Relaxed structures from a DFT study of the reaction O-SiMe3* + Si2Cl6 → O-Si(SiCl3)Cl2* + SiMe3Cl (inhibitor's displacement; following O-H* + SiMe3(NMe2) → O-SiMe3* + HNMe2; the grafted Si is bonded to one O of the surface; SiCl3 = trichlorosilyl) on α-cristobalite SiO2(101) with 4.9 single silanols per nm²

They can include metastable forms and reference structures, such as a clean host or a free molecule. Learned potentials proposed many of the starting structures, and made any amorphous part.

A slab (Cl5H15O64Si34), relaxed in r2SCAN+rVV10 with the first 40 atoms held:
118
Lattice="12.8567 0 0 -2.0524 12.6918 0 0 0 27.5" pbc="T T F"
H 7.08 2.814 6
H 3.353 5.987 6
H -0.375 9.16 6
H 8.755 12.333 6
H 1.73 0.184 6.474
H 10.859 3.357 6.474
H 7.132 6.53 6.474
H 3.405 9.703 6.474
O 5.86 1.102 7.332
O 2.133 4.275 7.332
O 11.262 7.448 7.332
O 7.535 10.621 7.332
Si 6.589 2.542 7.355
Si 2.862 5.715 7.355
Si -0.866 8.888 7.355
Si 8.264 12.061 7.355
Si 2.254 0.294 7.843
O 9.266 0.518 7.774
Si 11.383 3.467 7.843
O 5.539 3.691 7.774
Si 7.656 6.64 7.843
O 1.812 6.864 7.774
Si 3.929 9.813 7.843
O 10.942 10.037 7.774
O 0 2.816 7.898
O 9.129 5.989 7.898
O 5.402 9.162 7.898
O 1.675 12.335 7.898
Si 5.232 0.017 8.345
O 2.383 1.84 8.29
Si 1.505 3.19 8.345
O 11.512 5.013 8.29
Si 10.634 6.363 8.345
O 7.785 8.186 8.29
Si 6.907 9.536 8.345
O 4.058 11.358 8.29
O 7.806 2.577 8.414
O 4.078 5.75 8.414
O 0.351 8.923 8.414
O 9.48 12.096 8.414
Si 10.776 11.24 8.845
Si 9.106 1.719 8.852
O 10.408 2.674 8.864
Si 5.378 4.894 8.853
O 6.68 5.848 8.864
Si 1.648 8.064 8.852
O 2.951 9.02 8.865
O -0.771 12.187 8.866
O 5.25 0.627 9.845
O 1.551 3.83 9.821
O 10.649 7.001 9.828
O 6.956 10.159 9.829
O 8.917 1.139 10.347
O 1.436 7.496 10.349
O 10.539 10.674 10.336
O 5.185 4.327 10.352
O 0.124 2.116 11.195
Si 4.633 0.382 11.314
Si 0.885 3.544 11.256
O 9.24 5.328 11.267
Si 10.015 6.749 11.289
O 5.48 8.515 11.257
Si 6.31 9.906 11.28
O 1.805 11.647 11.306
O -0.154 4.726 11.601
O 5.307 11.13 11.604
O 3.615 1.577 11.686
O 9.003 7.949 11.656
Si 11.069 10.854 11.85
Si 9.43 1.343 11.871
Si 5.696 4.526 11.877
Si 1.945 7.638 11.879
O 3.428 7.036 12.042
O -0.322 10.184 11.976
O 10.904 0.716 12.073
O 7.161 3.889 12.079
Si 12.446 1.092 12.339
O 9.552 2.905 12.251
O 5.809 6.084 12.282
O 2.042 9.199 12.322
Si 1.195 10.565 12.332
O -1.616 12.41 12.259
O 5.802 0.384 12.435
O 2.04 3.553 12.387
Si 8.699 4.273 12.378
O 11.203 6.749 12.387
Si 4.957 7.451 12.367
O 7.456 9.895 12.413
O 8.394 0.566 12.84
Si 3.383 2.751 12.783
O 4.656 3.741 12.837
Si -0.364 5.849 12.753
O 0.93 6.82 12.831
Si 8.801 9.079 12.808
O 10.055 10.1 12.843
Si 5.096 12.231 12.763
O -0.224 1.813 13.791
O 1.288 11.235 13.816
O 8.825 4.907 13.864
O 5.186 8.05 13.857
H 5.017 8.984 14.029
O 4.918 11.384 14.141
H 0.626 1.676 14.228
H -0.435 4.192 14.249
O -0.697 5.117 14.166
H 9.713 5.061 14.208
O 3.052 2.134 14.251
O 8.701 8.442 14.287
H 7.991 7.817 14.456
H 3.761 1.758 14.779
H 4.437 11.777 14.875
Si 0.96 11.255 15.385
Cl -0.854 8.291 15.475
Cl 2.475 8.05 15.76
Cl -0.812 12.187 15.759
Si 0.82 9.112 16.277
Cl 2.454 12.367 16.287
Cl 0.66 9.201 18.301

A slab (Cl5H15O64Si34), relaxed in r2SCAN+rVV10 with the first 40 atoms held:
118
Lattice="12.8567 0 0 -2.0524 12.6918 0 0 0 27.5" pbc="T T F"
H 7.08 2.814 6
H 3.353 5.987 6
H -0.375 9.16 6
H 8.755 12.333 6
H 1.73 0.184 6.474
H 10.859 3.357 6.474
H 7.132 6.53 6.474
H 3.405 9.703 6.474
O 5.86 1.102 7.332
O 2.133 4.275 7.332
O 11.262 7.448 7.332
O 7.535 10.621 7.332
Si 6.589 2.542 7.355
Si 2.862 5.715 7.355
Si -0.866 8.888 7.355
Si 8.264 12.061 7.355
Si 2.254 0.294 7.843
O 9.266 0.518 7.774
Si 11.383 3.467 7.843
O 5.539 3.691 7.774
Si 7.656 6.64 7.843
O 1.812 6.864 7.774
Si 3.929 9.813 7.843
O 10.942 10.037 7.774
O 0 2.816 7.898
O 9.129 5.989 7.898
O 5.402 9.162 7.898
O 1.675 12.335 7.898
Si 5.232 0.017 8.345
O 2.383 1.84 8.29
Si 1.505 3.19 8.345
O 11.512 5.013 8.29
Si 10.634 6.363 8.345
O 7.785 8.186 8.29
Si 6.907 9.536 8.345
O 4.058 11.358 8.29
O 7.806 2.577 8.414
O 4.078 5.75 8.414
O 0.351 8.923 8.414
O 9.48 12.096 8.414
Si 10.777 11.24 8.844
Si 9.107 1.718 8.851
O 10.407 2.677 8.863
Si 5.378 4.891 8.853
O 6.68 5.848 8.863
Si 1.651 8.063 8.852
O 2.95 9.024 8.864
O -0.773 12.189 8.866
O 5.244 0.636 9.839
O 1.532 3.839 9.82
O 10.642 7.005 9.827
O 6.929 10.186 9.819
O 8.934 1.124 10.341
O 5.192 4.312 10.349
O 1.476 7.479 10.35
O 10.551 10.659 10.331
O 0.112 2.163 11.244
O 5.481 8.521 11.229
Si 4.626 0.428 11.313
Si 0.878 3.588 11.269
O 9.224 5.354 11.283
Si 10 6.772 11.288
Si 6.265 9.938 11.263
O 1.759 11.716 11.333
O -0.148 4.786 11.616
O 8.992 7.979 11.65
O 5.249 11.141 11.615
O 3.621 1.643 11.658
Si 11.075 10.863 11.844
Si 9.436 1.342 11.867
Si 5.705 4.528 11.872
Si 1.968 7.676 11.881
O -0.322 10.192 12.012
O 10.909 0.722 12.099
O 7.166 3.89 12.095
O 3.443 7.079 12.126
O 9.564 2.911 12.212
O 5.838 6.097 12.226
O -1.608 12.422 12.224
O 2.07 9.248 12.254
Si 1.2 10.595 12.342
O 5.799 0.436 12.421
Si 12.452 1.101 12.362
O 2.045 3.622 12.387
Si 8.708 4.27 12.38
O 11.185 6.797 12.392
Si 4.992 7.463 12.362
O 7.427 9.95 12.385
O 8.389 0.578 12.827
Si 3.376 2.792 12.777
O 4.653 3.78 12.849
Si -0.364 5.92 12.753
O 0.924 6.896 12.837
Si 8.76 9.128 12.771
O 10.04 10.115 12.831
Si 5.072 12.262 12.779
O -0.194 1.752 13.839
O 5.217 8.133 13.83
O 8.881 4.872 13.875
O 1.313 11.199 13.852
H 0.701 1.7 14.2
O 2.999 2.149 14.221
H 9.78 4.899 14.226
O -0.72 5.232 14.185
H 6.109 8.068 14.197
O 8.415 8.501 14.228
O 4.849 11.567 14.221
H 4.973 10.616 14.298
H -0.266 4.417 14.419
H 3.625 1.58 14.681
H 9.115 8.069 14.724
Si 1.45 10.851 15.418
Cl -1.134 8.427 15.466
Cl 2.743 9.317 15.739
Cl 10.837 11.628 15.815
Si -0.619 10.232 16.291
Cl 2.104 12.532 16.384
Cl -0.512 10.025 18.311

A slab (Cl5H15O64Si34), relaxed in r2SCAN+rVV10 with the first 40 atoms held:
118
Lattice="12.8567 0 0 -2.0524 12.6918 0 0 0 27.5" pbc="T T F"
H 7.08 2.814 6
H 3.353 5.987 6
H -0.375 9.16 6
H 8.755 12.333 6
H 1.73 0.184 6.474
H 10.859 3.357 6.474
H 7.132 6.53 6.474
H 3.405 9.703 6.474
O 5.86 1.102 7.332
O 2.133 4.275 7.332
O 11.262 7.448 7.332
O 7.535 10.621 7.332
Si 6.589 2.542 7.355
Si 2.862 5.715 7.355
Si -0.866 8.888 7.355
Si 8.264 12.061 7.355
Si 2.254 0.294 7.843
O 9.266 0.518 7.774
Si 11.383 3.467 7.843
O 5.539 3.691 7.774
Si 7.656 6.64 7.843
O 1.812 6.864 7.774
Si 3.929 9.813 7.843
O 10.942 10.037 7.774
O 0 2.816 7.898
O 9.129 5.989 7.898
O 5.402 9.162 7.898
O 1.675 12.335 7.898
Si 5.232 0.017 8.345
O 2.383 1.84 8.29
Si 1.505 3.19 8.345
O 11.512 5.013 8.29
Si 10.634 6.363 8.345
O 7.785 8.186 8.29
Si 6.907 9.536 8.345
O 4.058 11.358 8.29
O 7.806 2.577 8.414
O 4.078 5.75 8.414
O 0.351 8.923 8.414
O 9.48 12.096 8.414
Si 1.649 8.063 8.85
Si 10.778 11.239 8.847
Si 9.107 1.719 8.851
O 10.408 2.676 8.863
Si 5.377 4.892 8.854
O 6.679 5.847 8.864
O 2.95 9.022 8.866
O -0.772 12.19 8.865
O 5.251 0.633 9.842
O 1.538 3.845 9.816
O 10.642 7.007 9.825
O 6.934 10.174 9.823
O 8.937 1.134 10.347
O 1.448 7.475 10.341
O 10.564 10.665 10.339
O 5.183 4.319 10.351
O 0.129 2.147 11.22
Si 4.635 0.407 11.313
Si 0.884 3.579 11.261
O 9.23 5.362 11.292
Si 10.008 6.78 11.291
O 5.482 8.527 11.266
Si 6.293 9.929 11.278
O 1.791 11.682 11.322
O -0.151 4.764 11.617
O 9 7.987 11.648
O 5.275 11.141 11.612
O 3.62 1.607 11.674
Si 9.451 1.364 11.867
Si 5.701 4.519 11.875
Si 1.964 7.643 11.864
Si 11.087 10.861 11.855
O -0.305 10.195 12.017
O 10.92 0.737 12.101
O 7.165 3.878 12.071
O 3.441 7.032 12.051
O 9.569 2.929 12.224
O -1.6 12.422 12.237
O 5.829 6.082 12.259
O 2.083 9.212 12.258
Si 1.224 10.568 12.336
O 5.81 0.414 12.426
Si 12.467 1.105 12.354
O 2.054 3.606 12.376
Si 8.697 4.282 12.382
O 11.203 6.795 12.381
Si 4.974 7.443 12.365
O 7.457 9.95 12.391
O 8.404 0.597 12.835
Si 3.376 2.772 12.777
O 4.659 3.749 12.848
Si -0.364 5.9 12.755
O 0.935 6.865 12.835
Si 8.788 9.118 12.797
O 10.059 10.116 12.844
Si 5.105 12.266 12.757
O -0.178 1.789 13.819
O 1.372 11.177 13.844
O 8.806 4.88 13.881
O 5.236 8.023 13.86
H 4.952 8.92 14.073
O 4.942 11.438 14.149
H 0.717 1.739 14.182
O 2.987 2.139 14.224
H 9.682 5.093 14.221
O -0.714 5.205 14.182
H -0.383 4.315 14.341
O 8.629 8.483 14.272
H 7.809 8.012 14.454
H 3.607 1.566 14.686
H 4.968 11.905 14.986
Si 1.527 10.855 15.411
Cl -1.101 8.557 15.533
Cl 2.776 9.282 15.756
Cl -1.874 11.79 15.839
Si -0.541 10.334 16.334
Cl 2.337 12.536 16.29
Cl -0.408 10.183 18.358
